Relaxed structures from a DFT study of a regular Si-O bond near the interface of HfO2/SiO2 on Si0.75Ge0.25(001) strained to Si

They can include metastable forms and reference structures, such as a clean host or a free molecule. Learned potentials proposed many of the starting structures, and made any amorphous part.

A reaction's end (Ge22H6Hf33O130Si100), relaxed in r2SCAN:
291
Lattice="10.8885 0 0 0 10.8885 0 1.0626 -0.3853 38.1647" pbc="T T T"
O 2.835 2.767 0.082
O 8.302 8.137 0.129
Si 4.042 3.862 0.225
Si 9.469 9.27 0.203
Si 1.586 1.75 0.328
Si 1.99 7.057 0.294
Si 4.06 9.39 0.28
Si 7.197 6.981 0.402
Si 7.496 1.802 0.488
Si 9.134 3.572 0.486
Ge 2.817 0.057 1.542
Si 0.235 8.136 1.5
Si 8.506 0.051 1.636
Si 5.669 2.772 1.609
Si 3.062 5.506 1.639
Ge 5.578 8.18 1.629
Ge 8.293 5.389 1.734
Ge 0.058 2.754 1.765
Si 4.284 1.375 2.938
Ge 1.547 4.211 2.996
Si 9.798 6.789 2.961
Si 1.509 9.521 2.97
Ge 7.009 9.613 2.968
Si 6.905 4.09 3.135
Si 4.325 6.807 3.11
Si 9.756 1.293 3.175
Ge 8.39 8.158 4.346
Si 5.602 0.04 4.372
Ge 2.921 2.735 4.355
Si 8.334 2.712 4.428
Si 0.19 5.506 4.434
Si 2.9 8.199 4.37
Si 5.639 5.471 4.514
Si 0.246 10.842 4.47
Si 1.578 1.367 5.801
Si 6.963 1.365 5.753
Si 4.245 4.103 5.784
Si 9.723 4.095 5.78
Si 7.03 6.829 5.822
Si 1.553 6.852 5.755
Si 4.273 9.547 5.769
Si 9.727 9.518 5.773
Ge 8.341 -0.002 7.137
Ge 5.598 2.714 7.144
Si 2.953 0.042 7.166
Si 11.086 2.729 7.158
Ge 2.89 5.478 7.16
Si 8.397 5.472 7.171
Ge 11.054 8.147 7.169
Si 5.644 8.192 7.164
Si 9.725 1.364 8.523
Si 1.528 4.102 8.55
Ge 6.986 4.116 8.538
Si 4.3 6.818 8.541
Ge 1.551 9.569 8.539
Si 4.281 1.368 8.588
Si 9.708 6.8 8.6
Si 6.994 9.531 8.565
Si 5.675 0.022 9.938
Si 11.019 -0.002 9.916
Ge 8.347 2.692 9.943
Si 2.933 2.789 9.902
Si 11.077 5.446 9.949
Si 5.614 5.464 9.937
Ge 2.944 8.176 9.947
Si 8.345 8.182 9.95
Si 1.537 1.392 11.137
Si 9.685 4.106 11.28
Si 1.546 6.808 11.321
Si 6.962 6.821 11.285
Si 4.346 9.559 11.289
Si 6.996 1.335 11.396
Si 4.295 4.11 11.356
Si 9.679 9.541 11.366
Ge 2.934 0.1 12.521
Ge 11.046 2.664 12.548
Ge 8.3 5.45 12.685
Si 2.96 5.537 12.696
Ge 5.646 8.174 12.741
Si 11.08 8.167 12.69
Si 8.321 -0.026 12.82
Si 5.651 2.721 12.752
Ge 1.551 4.084 13.884
Si 1.62 9.597 13.9
Si 4.281 1.33 14.073
Si 9.772 1.332 14.076
Si 9.701 6.816 14.063
Si 6.957 4.084 14.169
Si 4.21 6.902 14.195
Ge 6.986 9.489 14.342
H 10.003 9.223 15.002
Si 2.662 2.538 15.226
Si 10.897 5.209 15.233
H 9.497 9.749 15.189
Si 0.564 0.215 15.342
Si 8.697 2.965 15.329
Si 3.237 8.765 15.368
Si 5.03 10.412 15.404
Si 5.795 5.726 15.463
Si 8.203 7.783 15.629
O 1.592 1.417 15.734
O 9.801 4.1 15.812
O 7.026 6.699 15.919
H 0.774 5.835 16.332
O 3.082 3.323 16.583
O 8.171 2.183 16.668
H 5.283 -0.046 16.81
O 2.467 8.644 16.846
O 11.266 10.352 16.799
O 5.071 5.382 16.884
O 8.868 8.033 17.121
Si 1.293 9.373 17.724
O 6.477 3.549 18.049
Si 2.596 3.356 18.126
Si 7.859 2.711 18.167
O 1.072 3.954 18.238
O 10.046 5.899 18.172
Si 5.302 4.633 18.29
Si 9.775 7.486 18.36
O 11.195 8.262 18.368
O 2.678 1.861 18.716
O 9.229 3.457 18.658
O 3.826 4.178 18.825
Si 10.509 4.475 18.814
O 1.999 10.21 18.917
O 7.446 1.498 19.129
O 5.937 5.566 19.454
Si 2.085 0.739 19.702
O 8.999 7.729 19.793
O 0.581 1.26 20.059
O 6.67 10.067 20.145
Si 7.535 0.543 20.416
O 10.735 4.717 20.387
O 9.133 0.254 20.595
O 2.956 0.591 21.049
Si 6.386 5.182 20.966
Si 10.395 1.024 21.217
O 7.832 4.526 21.234
Si 9.198 7.983 21.387
Hf 6.002 8.796 21.475
O 5.288 4.149 21.603
O 6.385 6.655 21.669
O 10.37 8.945 21.744
O 7.082 1.205 21.811
O 3.258 5.752 21.825
Hf 9.718 4.455 21.991
O 4.151 8.226 22.046
O 10.034 2.408 22.061
O 9.324 6.572 22.24
O 7.86 8.565 22.217
O 2.851 3.139 22.338
O 1.552 7.689 22.311
Si 3.892 4.36 22.357
O 11.042 0.27 22.501
Si 3.016 7.179 22.531
O 5.397 10.272 22.739
Hf 3.153 1.031 22.963
O 11.292 4.807 23.307
Hf 0.694 9.225 23.284
Hf 7.583 6.63 23.493
O 2.585 9.948 23.451
Hf 6.581 0.844 23.699
O 4.909 1.956 23.75
O 1.587 1.806 23.897
O 3.841 4.598 24.014
O 6.471 5.003 23.98
Hf 10.435 1.531 24.12
O 8.86 4.856 24.11
O 8.409 1.977 24.167
O 3.347 7.201 24.207
O 5.881 7.609 24.201
Hf 1.846 3.821 24.334
Hf 4.44 9.186 24.285
O 11.462 7.819 24.82
Hf 10.43 6.024 24.894
O 8.73 7.444 24.948
O 10.633 10.592 24.895
Hf 5.041 5.918 25.145
O 6.22 10.14 25.054
O 3.716 0.332 25.217
Hf 7.504 3.6 25.173
O 10.998 3.067 25.419
O 1.38 5.472 25.628
O 6.583 1.663 25.711
Hf 4.545 2.193 25.887
O 2.718 3.001 26.059
O 5.589 4.005 26.091
Hf 2.156 7.309 26.169
O 3.715 8.765 26.189
O 6.699 6.263 26.485
O 3.759 6.016 26.668
O 8.601 9.758 26.684
O 9.788 5.984 26.769
Hf 6.817 -0.256 26.919
Hf 8.297 7.576 26.944
Hf 10.52 10.409 26.948
O 1.454 0.765 27.007
O 1.279 9.109 27.028
O 7.996 3.747 27.066
Hf 3.019 10.465 27.063
O 9.922 1.442 27.191
Hf 0.936 2.704 27.315
O 4.691 0.876 27.513
O 6.492 8.804 27.717
Hf 6.508 4.904 28.051
O 1.943 6.893 28.23
O 9.972 7.933 28.18
O 7.266 1.12 28.353
O 10.389 3.902 28.361
Hf 8.875 2.484 28.537
O 2.239 3.778 28.477
O 4.903 3.653 28.608
Hf 3.375 5.46 28.651
O 8.021 6.16 28.708
Hf 9.953 5.843 28.91
O 5.221 6.374 29.007
O 2.768 9.71 29.025
O 10.617 10.322 29.033
Hf 0.831 8.5 29.137
Hf 5.596 1.867 29.363
O 0.92 1.855 29.505
Hf 5.761 8.315 29.547
O 7.295 3.457 29.562
O 5.407 10.472 29.82
O 3.725 1.495 30.053
O 11.066 6.925 30.273
O 9.275 1.869 30.432
Hf 2.353 2.956 30.357
O 2.901 5.099 30.537
O 7.377 8.19 30.524
Hf 10.895 0.478 30.743
Hf 3.603 10.35 30.678
O 9.532 4.655 30.892
O 4.397 8.456 31.046
O 0.915 9.349 31.045
O 5.846 2.493 31.396
Hf 7.924 3.231 31.552
O 1.942 0.844 31.757
O 1.048 3.675 31.808
Si 10.569 4.491 32.111
Si 7.704 8.39 32.093
O 3.495 3.366 32.228
O 7.066 4.916 32.224
Hf 11.157 7.856 32.299
O 9.875 0.079 32.433
O 2.384 7.199 32.416
O 9.164 7.829 32.36
O 7.455 9.938 32.464
Hf 2.506 5.171 32.614
Si 4.826 2.588 32.67
O 7.799 1.692 32.784
O 11.226 5.8 32.779
O 6.491 7.577 32.909
O 3.206 9.824 32.857
O 4.256 1.104 33.041
Si 8.401 0.231 33.076
Si 2.742 0.463 33.146
O 4.715 5.929 33.092
Hf 4.046 7.937 33.116
O 9.745 3.573 33.208
Si 6.364 5.924 33.24
O 5.432 3.309 34.003
O 11.188 8.709 34.09
O 1.915 0.768 34.462
O 2.429 5.174 34.576
O 8.252 0.047 34.699
O 7.174 5.823 34.654
Si 9.966 3.42 34.87
O 3.407 7.587 34.973
O 11.494 2.872 35.206
O 8.775 2.491 35.41
O 9.626 4.899 35.412
O 9.248 7.455 35.394
O 3.476 2.53 35.479
Si 5.103 2.784 35.529
Si 10.747 8.123 35.519
Si 1.943 1.951 35.581
Si 8.477 6.045 35.61
Si 2.428 6.425 35.597
Si 7.793 1.223 35.708
O 6.18 1.55 35.661
O 11.809 6.958 35.878
O 5.437 3.777 36.782
O 10.806 9.196 36.77
O 1.845 1.262 37.045
O 2.835 5.85 37.067
O 7.862 5.969 37.112
O 8.113 0.758 37.212
H 5.775 9.579 37.239
H 10.696 3.623 37.333
O 4.006 7.908 37.969

A reaction's end (Ge22H6Hf33O130Si100), relaxed in r2SCAN:
291
Lattice="10.8885 0 0 0 10.8885 0 1.0626 -0.3853 38.1647" pbc="T T T"
O 2.845 2.769 0.082
O 8.314 8.139 0.129
Si 4.051 3.866 0.223
Si 9.479 9.274 0.2
Si 1.597 1.752 0.328
Si 2.002 7.062 0.294
Si 4.073 9.394 0.28
Si 7.208 6.984 0.401
Si 7.506 1.806 0.487
Si 9.146 3.576 0.485
Ge 2.83 0.061 1.541
Si 0.247 8.142 1.499
Si 8.519 0.055 1.635
Si 5.68 2.778 1.608
Si 3.074 5.51 1.638
Ge 5.591 8.185 1.629
Ge 8.306 5.393 1.733
Ge 0.07 2.758 1.764
Si 4.298 1.379 2.937
Ge 1.561 4.215 2.995
Si 9.812 6.794 2.961
Si 1.523 9.526 2.969
Ge 7.023 9.618 2.968
Si 6.919 4.095 3.134
Si 4.339 6.811 3.109
Si 9.77 1.297 3.174
Ge 8.406 8.164 4.346
Si 5.617 0.046 4.372
Ge 2.935 2.741 4.356
Si 8.349 2.717 4.426
Si 0.205 5.512 4.433
Si 2.915 8.204 4.368
Si 0.262 -0.041 4.468
Si 5.654 5.477 4.513
Si 1.592 1.372 5.801
Si 6.979 1.371 5.753
Si 4.261 4.109 5.784
Si 9.738 4.1 5.778
Si 7.045 6.835 5.822
Si 1.57 6.857 5.755
Si 9.744 9.524 5.773
Si 4.289 9.553 5.767
Ge 8.359 0.007 7.136
Ge 5.615 2.722 7.143
Si 2.97 0.047 7.164
Si 0.213 2.736 7.158
Ge 2.909 5.486 7.161
Si 8.413 5.477 7.169
Si 5.66 8.199 7.164
Ge 11.072 8.152 7.169
Si 9.739 1.375 8.525
Si 1.546 4.109 8.548
Ge 7.002 4.125 8.539
Si 4.319 6.824 8.544
Ge 1.573 9.571 8.54
Si 4.296 1.375 8.585
Si 9.727 6.803 8.598
Si 7.012 9.539 8.562
Si 5.693 0.032 9.933
Si 11.04 0.006 9.91
Ge 8.361 2.704 9.948
Si 2.952 2.797 9.901
Si 5.635 5.472 9.944
Si 11.097 5.451 9.95
Si 8.363 8.186 9.943
Ge 2.965 8.179 9.954
Si 1.556 1.399 11.132
Si 9.703 4.116 11.287
Si 1.564 6.809 11.326
Si 6.988 6.831 11.291
Si 4.375 9.565 11.288
Si 7.004 1.347 11.397
Si 4.313 4.117 11.358
Si 9.698 9.546 11.352
Ge 2.96 0.108 12.511
Ge 11.06 2.661 12.545
Si 2.979 5.536 12.703
Ge 8.334 5.475 12.699
Ge 5.684 8.193 12.75
Si 11.097 8.182 12.682
Si 8.338 -0.022 12.797
Si 5.663 2.734 12.765
Ge 1.565 4.074 13.886
Si 1.646 9.596 13.878
Si 4.289 1.333 14.079
Si 9.772 1.319 14.064
Si 9.746 6.849 14.081
Si 6.985 4.101 14.172
Si 4.237 6.912 14.188
Ge 7.037 9.525 14.351
Si 2.642 2.504 15.233
Si 10.922 5.212 15.236
Si 0.547 0.177 15.302
Si 8.717 2.964 15.325
Si 3.258 8.769 15.357
Si 5.055 10.417 15.403
Si 5.838 5.762 15.455
Si 8.255 7.834 15.628
O 1.57 1.377 15.745
O 9.821 4.1 15.802
O 7.062 6.755 15.895
H 0.803 5.821 16.341
O 3.067 3.304 16.58
O 8.195 2.18 16.663
O 11.19 10.247 16.71
H 5.292 -0.042 16.813
O 2.477 8.649 16.832
O 5.109 5.425 16.878
O 8.902 8.077 17.124
Si 1.275 9.365 17.685
O 6.479 3.548 18.005
Si 2.594 3.374 18.125
Si 7.867 2.72 18.154
O 1.073 3.975 18.24
O 10.042 5.912 18.162
Si 5.317 4.638 18.267
Si 9.788 7.5 18.365
O 11.22 8.253 18.386
O 9.228 3.477 18.648
O 2.686 1.896 18.745
O 3.832 4.21 18.793
Si 10.507 4.492 18.813
O 1.965 10.263 18.842
O 7.452 1.526 19.133
H 5.075 8.447 19.286
O 5.956 5.545 19.45
H 5.062 7.723 19.506
Si 2.068 0.754 19.691
O 9 7.739 19.79
O 0.568 1.279 20.054
O 6.672 10.108 20.146
Si 7.534 0.575 20.424
O 10.724 4.734 20.386
O 9.127 0.273 20.607
O 2.931 0.562 21.037
Si 6.379 5.167 20.973
Si 10.395 1.038 21.223
O 7.825 4.517 21.245
Si 9.179 7.987 21.387
Hf 5.975 8.793 21.425
O 5.271 4.136 21.593
O 6.357 6.644 21.666
O 7.073 1.243 21.811
O 3.257 5.755 21.824
O 10.344 8.951 21.762
Hf 9.714 4.463 21.996
O 10.036 2.419 22.071
O 4.147 8.229 22.117
O 9.305 6.576 22.236
O 7.824 8.559 22.192
O 2.834 3.135 22.323
O 1.543 7.69 22.31
Si 3.878 4.352 22.352
O 11.047 0.277 22.499
Si 3.001 7.169 22.552
O 5.387 10.273 22.717
Hf 3.137 1.022 22.954
O 11.288 4.817 23.308
Hf 0.682 9.226 23.29
Hf 7.563 6.628 23.491
O 2.569 9.949 23.455
Hf 6.565 0.842 23.687
O 4.89 1.952 23.74
O 1.583 1.807 23.903
O 3.83 4.584 24.01
O 6.461 4.994 23.978
Hf 10.427 1.529 24.125
O 8.852 4.854 24.107
O 8.403 1.969 24.17
O 3.326 7.177 24.223
O 5.871 7.592 24.223
Hf 1.835 3.82 24.338
Hf 4.439 9.173 24.267
O 11.451 7.815 24.821
Hf 10.417 6.022 24.898
O 8.716 7.439 24.946
O 10.625 10.587 24.893
O 6.212 10.132 25.039
O 3.707 0.332 25.212
Hf 7.496 3.593 25.171
Hf 5.03 5.903 25.152
O 10.988 3.066 25.42
O 1.366 5.467 25.636
O 6.569 1.657 25.7
Hf 4.531 2.185 25.879
O 2.707 3.002 26.063
O 5.58 3.996 26.091
Hf 2.148 7.304 26.171
O 3.704 8.762 26.177
O 6.692 6.252 26.489
O 3.75 6.008 26.674
O 8.592 9.754 26.679
O 9.773 5.98 26.77
Hf 6.807 -0.26 26.906
Hf 8.286 7.571 26.943
Hf 10.511 10.404 26.948
O 1.445 0.761 27.004
O 1.27 9.105 27.027
O 7.987 3.739 27.065
Hf 3.011 10.459 27.054
O 9.915 1.437 27.187
Hf 0.931 2.701 27.317
O 4.682 0.873 27.509
O 6.481 8.802 27.712
Hf 6.501 4.898 28.055
O 1.938 6.891 28.234
O 9.964 7.93 28.178
O 7.256 1.115 28.344
O 10.379 3.897 28.36
Hf 8.867 2.476 28.533
O 2.23 3.777 28.481
O 4.895 3.651 28.614
Hf 3.37 5.457 28.655
O 8.013 6.156 28.713
Hf 9.944 5.838 28.91
O 5.216 6.372 29.01
O 2.763 9.706 29.019
O 10.609 10.319 29.032
Hf 0.825 8.496 29.134
Hf 5.589 1.86 29.361
O 0.915 1.851 29.505
Hf 5.756 8.314 29.545
O 7.29 3.45 29.561
O 5.4 10.47 29.819
O 3.719 1.491 30.053
O 11.057 6.923 30.273
O 9.268 1.863 30.43
Hf 2.348 2.953 30.359
O 2.896 5.096 30.542
O 7.374 8.194 30.522
Hf 10.89 0.474 30.741
Hf 3.594 10.345 30.674
O 9.528 4.65 30.893
O 4.391 8.453 31.043
O 0.914 9.346 31.043
O 5.842 2.486 31.395
Hf 7.92 3.226 31.55
O 1.938 0.841 31.758
O 1.045 3.671 31.811
Si 10.566 4.487 32.112
Si 7.701 8.39 32.092
O 3.492 3.363 32.23
O 7.063 4.912 32.225
Hf 11.154 7.852 32.296
O 9.872 0.076 32.434
O 2.382 7.195 32.417
O 9.162 7.828 32.359
O 7.452 9.937 32.468
Hf 2.503 5.167 32.617
Si 4.824 2.584 32.67
O 7.797 1.69 32.787
O 11.223 5.797 32.779
O 6.489 7.574 32.905
O 3.202 9.821 32.856
O 4.254 1.1 33.043
Si 8.399 0.23 33.078
Si 2.74 0.46 33.146
O 4.713 5.926 33.094
Hf 4.044 7.935 33.113
O 9.744 3.57 33.21
Si 6.363 5.922 33.239
O 5.434 3.305 34.001
O 11.189 8.707 34.087
O 1.916 0.767 34.464
O 2.428 5.174 34.579
O 8.254 0.047 34.702
O 7.176 5.824 34.653
Si 9.967 3.419 34.871
O 3.406 7.589 34.972
O 11.496 2.871 35.208
O 8.776 2.491 35.413
O 9.628 4.899 35.413
O 9.25 7.456 35.394
O 3.478 2.531 35.48
Si 5.105 2.784 35.528
Si 10.749 8.124 35.518
Si 1.946 1.95 35.582
Si 8.479 6.046 35.609
Si 2.429 6.427 35.598
Si 7.795 1.223 35.71
O 6.182 1.55 35.665
O 11.81 6.959 35.881
O 5.441 3.78 36.779
O 10.81 9.2 36.766
O 1.852 1.263 37.047
O 2.84 5.856 37.068
O 7.867 5.972 37.113
O 8.118 0.759 37.215
H 5.789 9.582 37.238
H 10.709 3.628 37.334
O 4.021 7.91 37.969

A reaction's end (Ge22H6Hf33O130Si100), relaxed in r2SCAN:
291
Lattice="10.8885 0 0 0 10.8885 0 1.0626 -0.3853 38.1647" pbc="T T T"
O 2.8 2.825 0.068
O 8.266 8.189 0.112
Si 4.012 3.916 0.209
Si 9.436 9.319 0.19
Si 4.02 9.432 0.224
Si 1.563 1.796 0.327
Si 1.959 7.101 0.297
Si 7.171 7.024 0.39
Si 7.473 1.85 0.478
Si 9.109 3.622 0.452
Ge 2.799 0.103 1.502
Si 0.204 8.19 1.476
Si 8.486 0.106 1.617
Si 5.643 2.83 1.577
Si 3.044 5.561 1.625
Ge 5.541 8.236 1.578
Ge 10.916 2.814 1.737
Ge 8.276 5.438 1.704
Si 4.255 1.431 2.891
Si 9.767 6.847 2.924
Si 1.482 9.582 2.926
Ge 6.966 9.674 2.913
Ge 1.512 4.275 2.957
Si 9.73 1.356 3.145
Si 6.878 4.15 3.096
Si 4.302 6.873 3.076
Si 5.569 0.101 4.318
Ge 2.887 2.795 4.295
Ge 8.349 8.222 4.28
Si 2.869 8.264 4.32
Si 0.223 0.016 4.421
Si 8.303 2.775 4.383
Si 0.159 5.571 4.388
Si 5.616 5.537 4.466
Si 1.546 1.438 5.741
Si 6.926 1.429 5.691
Si 4.209 4.168 5.713
Si 9.688 4.165 5.722
Si 1.519 6.923 5.696
Si 4.238 9.617 5.707
Si 9.684 9.582 5.696
Si 7.001 6.905 5.762
Si 2.919 0.115 7.094
Ge 8.309 0.066 7.059
Ge 5.556 2.779 7.067
Si 11.054 2.804 7.088
Ge 2.859 5.545 7.082
Si 8.364 5.549 7.1
Ge 11.003 8.216 7.087
Si 5.609 8.266 7.092
Si 9.68 1.446 8.433
Ge 6.934 4.201 8.437
Ge 1.491 9.651 8.436
Si 4.237 1.444 8.514
Si 1.499 4.179 8.471
Si 4.261 6.891 8.454
Si 9.676 6.87 8.527
Si 6.956 9.61 8.481
Si 5.637 0.103 9.847
Si 10.983 0.091 9.815
Ge 8.299 2.792 9.826
Si 2.897 2.872 9.826
Si 5.565 5.531 9.847
Ge 2.874 8.248 9.818
Si 11.057 5.522 9.868
Si 8.302 8.253 9.854
Si 1.489 1.487 11.049
Si 4.265 9.626 11.137
Si 9.65 4.178 11.169
Si 1.527 6.885 11.234
Si 6.922 6.879 11.175
Si 9.641 9.63 11.234
Si 6.938 1.468 11.273
Si 4.25 4.195 11.286
Ge 2.908 0.192 12.392
Ge 10.99 2.75 12.465
Si 8.278 0.104 12.625
Ge 8.288 5.526 12.569
Si 2.92 5.609 12.642
Ge 5.522 8.209 12.554
Si 11.048 8.267 12.55
Si 5.612 2.829 12.69
Si 1.595 9.68 13.744
Ge 1.46 4.192 13.824
Si 9.673 6.939 13.909
Si 4.205 1.434 13.974
Si 9.695 1.4 13.966
Ge 6.838 9.647 13.975
Si 6.967 4.187 14.089
Si 4.208 6.943 14.145
Si 2.564 2.612 15.138
Si 0.493 0.268 15.162
Si 10.807 5.34 15.179
Si 8.116 8.106 15.193
Si 3.197 8.829 15.211
Si 4.981 10.493 15.244
Si 8.67 3.034 15.274
Si 5.911 5.864 15.416
O 1.498 1.473 15.647
O 9.738 4.201 15.745
O 7.052 6.983 15.765
H 0.646 5.948 16.313
H 8.795 8.862 16.259
O 3.049 3.413 16.469
O 11.098 10.31 16.541
H 5.343 -0.027 16.644
O 8.215 2.23 16.628
O 2.378 8.677 16.657
O 5.385 5.358 16.877
Si 1.163 9.383 17.486
Si 2.69 3.383 18.045
O 11.089 8.267 18.125
Si 8 2.625 18.183
O 6.577 3.407 18.219
O 1.185 3.98 18.292
Si 5.475 4.59 18.287
O 8.389 7.76 18.271
O 10.157 5.871 18.388
O 2.767 1.848 18.525
H 8.016 8.6 18.564
O 9.358 3.398 18.662
O 3.956 4.169 18.716
O 1.835 10.264 18.656
Si 9.89 7.412 18.771
Si 10.622 4.41 18.915
O 7.759 1.321 19.096
Si 2.116 0.734 19.478
O 6.072 5.521 19.478
O 0.685 1.367 19.979
O 6.984 9.883 20.122
Si 7.781 0.397 20.421
O 9.864 7.718 20.359
O 10.816 4.567 20.507
O 9.379 0.144 20.731
O 3.046 0.418 20.752
Si 6.44 5.12 21.008
Si 10.646 1.002 21.233
O 7.922 4.564 21.361
Hf 6.066 8.64 21.408
O 5.32 4.105 21.592
O 7.198 1.09 21.756
O 3.17 5.68 21.812
O 6.348 6.546 21.762
O 4.171 8.104 21.764
O 2.986 2.979 21.856
Si 9.429 7.969 21.863
O 10.166 2.317 22.133
Hf 9.8 4.381 22.113
Si 3.842 4.262 22.218
O 1.58 7.783 22.296
O 7.874 8.306 22.266
O 0.7 0.314 22.389
Si 3.044 7.169 22.445
Hf 3.002 1.073 22.613
O 9.566 6.518 22.64
O 10.143 9.157 22.591
O 5.644 10.011 22.746
O 11.332 4.724 23.442
O 2.881 9.985 23.42
Hf 0.95 9.275 23.49
Hf 6.621 0.733 23.628
Hf 7.557 6.514 23.566
O 4.81 1.64 23.651
O 1.718 1.994 23.88
O 3.79 4.39 23.913
O 6.454 4.862 24.003
O 3.387 7.162 24.128
Hf 10.574 1.573 24.166
O 8.5 1.885 24.205
O 8.866 4.759 24.227
O 5.888 7.486 24.285
Hf 4.531 9.177 24.403
Hf 1.872 3.896 24.611
Hf 10.395 6.069 24.905
O 11.558 7.821 24.921
O 10.879 -0.217 24.957
O 8.695 7.41 25.01
Hf 5.014 5.783 25.136
O 6.291 10.08 25.081
Hf 7.506 3.493 25.213
O 3.78 0.143 25.454
O 6.559 1.593 25.629
O 11.036 2.962 25.556
Hf 4.507 2.04 25.809
O 1.297 5.47 25.785
O 5.559 3.887 26.106
O 2.748 2.945 26.212
Hf 2.189 7.269 26.285
O 3.758 8.644 26.283
O 6.671 6.193 26.493
O 3.73 5.879 26.666
O 8.672 9.736 26.68
O 9.755 5.966 26.792
Hf 6.903 10.613 26.929
Hf 8.29 7.532 26.986
Hf 10.583 10.375 27.012
O 7.98 3.682 27.106
O 1.332 9.065 27.132
O 1.532 0.697 27.164
Hf 3.083 10.379 27.225
O 9.96 1.379 27.305
Hf 0.965 2.617 27.469
O 4.73 0.929 27.586
O 6.541 8.806 27.747
Hf 6.507 4.871 28.065
O 9.985 7.893 28.225
O 1.995 6.864 28.317
O 7.283 1.102 28.362
O 10.385 3.872 28.406
Hf 8.883 2.456 28.593
O 2.224 3.755 28.584
O 4.897 3.697 28.698
Hf 3.416 5.407 28.726
O 8.007 6.127 28.733
Hf 9.944 5.807 28.94
O 5.225 6.389 29.013
O 10.635 10.28 29.081
Hf 0.834 8.451 29.218
O 2.785 9.629 29.183
Hf 5.592 1.866 29.357
O 0.91 1.823 29.577
O 7.287 3.417 29.593
Hf 5.779 8.304 29.578
O 5.437 10.449 29.841
O 3.735 1.468 30.096
O 11.063 6.862 30.318
Hf 2.356 2.914 30.438
O 9.262 1.832 30.485
O 2.941 5.059 30.611
O 7.39 8.148 30.557
Hf 10.881 0.431 30.806
Hf 3.675 10.34 30.769
O 9.508 4.629 30.913
O 4.463 8.445 31.122
O 11.72 9.306 31.117
O 5.821 2.48 31.417
Hf 7.896 3.199 31.587
O 1.931 0.806 31.797
O 1.025 3.652 31.844
Si 10.542 4.463 32.133
Si 7.686 8.35 32.133
O 7.043 4.894 32.238
O 3.454 3.312 32.308
O 2.371 7.167 32.442
O 9.138 7.777 32.418
Hf 11.126 7.807 32.352
O 9.849 0.066 32.492
O 7.437 9.9 32.494
Si 4.812 2.548 32.695
Hf 2.48 5.14 32.662
O 7.75 1.656 32.815
O 11.2 5.758 32.828
O 6.469 7.543 32.943
O 3.187 9.784 32.904
O 4.253 1.047 33.042
Si 8.365 0.203 33.112
O 4.693 5.89 33.139
Si 2.727 0.424 33.186
O 9.701 3.543 33.217
Hf 4.035 7.897 33.154
Si 6.343 5.889 33.265
O 5.429 3.278 34.014
O 11.178 8.706 34.111
O 1.9 0.745 34.494
O 2.395 5.16 34.622
O 8.201 0.024 34.733
O 7.159 5.789 34.671
Si 9.931 3.403 34.879
O 3.38 7.573 35.007
O 11.464 2.857 35.195
O 8.738 2.479 35.42
O 9.607 4.888 35.415
O 9.229 7.449 35.398
O 3.45 2.53 35.473
Si 5.075 2.786 35.542
Si 10.722 8.128 35.536
Si 1.917 1.953 35.586
Si 8.463 6.037 35.616
Si 2.394 6.42 35.63
Si 7.752 1.214 35.727
O 6.14 1.545 35.702
O 11.778 6.963 35.912
O 5.407 3.814 36.764
O 10.775 9.23 36.757
O 1.813 1.283 37.053
O 2.798 5.85 37.098
O 7.844 5.979 37.114
O 8.085 0.758 37.229
H 5.722 9.61 37.171
H 10.678 3.67 37.303
O 3.959 7.95 37.936
